Relaxed surfaces of CoGa (Pm-3m)

Miller indices refer to the conventional cell with roughly a = 2.9 Å. A slab's termination, or an adsorbate's site, needn't be the most stable one. Unless it was free, the lattice is the bulk crystal's, which may come from another functional.

A (110) slab with H added as an adsorbate (Co20Ga20H), relaxed in r2SCAN with the first 24 atoms held:
41
Lattice="4.0766 5.6035 0 -4.0766 5.6035 0 0 0 22.1732" pbc="T T F"
Ga -2.038 4.203 5.665
Ga 2.038 4.203 5.665
Ga -2.038 7.004 5.665
Ga 2.038 7.004 5.665
Co 0 0 5.778
Co 0 2.802 5.778
Co 0 5.603 5.778
Co 0 8.405 5.778
Ga 0 1.401 7.784
Co -2.038 2.802 7.838
Co 2.038 2.802 7.838
Ga 0 4.203 7.784
Co -2.038 5.603 7.838
Co 2.038 5.603 7.838
Ga 0 7.004 7.784
Ga 0 9.806 7.784
Co 0 0 9.837
Co 0 2.802 9.837
Ga -2.038 4.203 9.837
Ga 2.038 4.203 9.837
Co 0 5.603 9.837
Ga -2.038 7.004 9.837
Ga 2.038 7.004 9.837
Co 0 8.405 9.837
Co -2.038 2.805 11.848
Co 2.038 2.806 11.848
Co -2.038 5.6 11.847
Co 2.038 5.599 11.848
Ga 0 1.408 11.882
Ga -0.001 4.203 11.867
Ga 0 6.997 11.882
Ga 0.001 9.806 11.874
Co 0 0.04 13.887
Co -0.001 2.834 13.921
Co -0.001 5.572 13.92
Co 0 8.366 13.888
Ga -2.105 4.203 13.96
Ga 2.109 4.203 13.955
Ga -2.038 7.004 14.038
Ga 2.038 7.006 14.038
H 0.099 4.204 14.855

A (110) slab with S added as an adsorbate (Co20Ga20S), relaxed in r2SCAN with the first 24 atoms held:
41
Lattice="4.0766 5.6035 0 -4.0766 5.6035 0 0 0 22.1732" pbc="T T F"
Ga -2.038 4.203 5.665
Ga 2.038 4.203 5.665
Ga -2.038 7.004 5.665
Ga 2.038 7.004 5.665
Co 0 0 5.778
Co 0 2.802 5.778
Co 0 5.603 5.778
Co 0 8.405 5.778
Ga 0 1.401 7.784
Co -2.038 2.802 7.838
Co 2.038 2.802 7.838
Ga 0 4.203 7.784
Co -2.038 5.603 7.838
Co 2.038 5.603 7.838
Ga 0 7.004 7.784
Ga 0 9.806 7.784
Co 0 0 9.837
Co 0 2.802 9.837
Ga -2.038 4.203 9.837
Ga 2.038 4.203 9.837
Co 0 5.603 9.837
Ga -2.038 7.004 9.837
Ga 2.038 7.004 9.837
Co 0 8.405 9.837
Co 2.019 5.588 11.833
Co 2.02 8.421 11.834
Ga -0.025 1.401 11.875
Ga -0.012 4.183 11.869
Co -2.05 5.628 11.897
Ga 0.011 7.005 11.854
Co -2.05 8.382 11.897
Ga -0.011 9.826 11.868
Co -0.096 2.766 13.928
Co 0.032 5.537 13.885
Co 3.978 5.639 13.925
Ga 1.926 7.005 13.923
Co 0.033 8.476 13.887
Ga -2.055 4.233 14.005
Ga 2.019 4.174 14.005
Ga -1.868 7.006 14.027
S 0.471 1.397 15.552
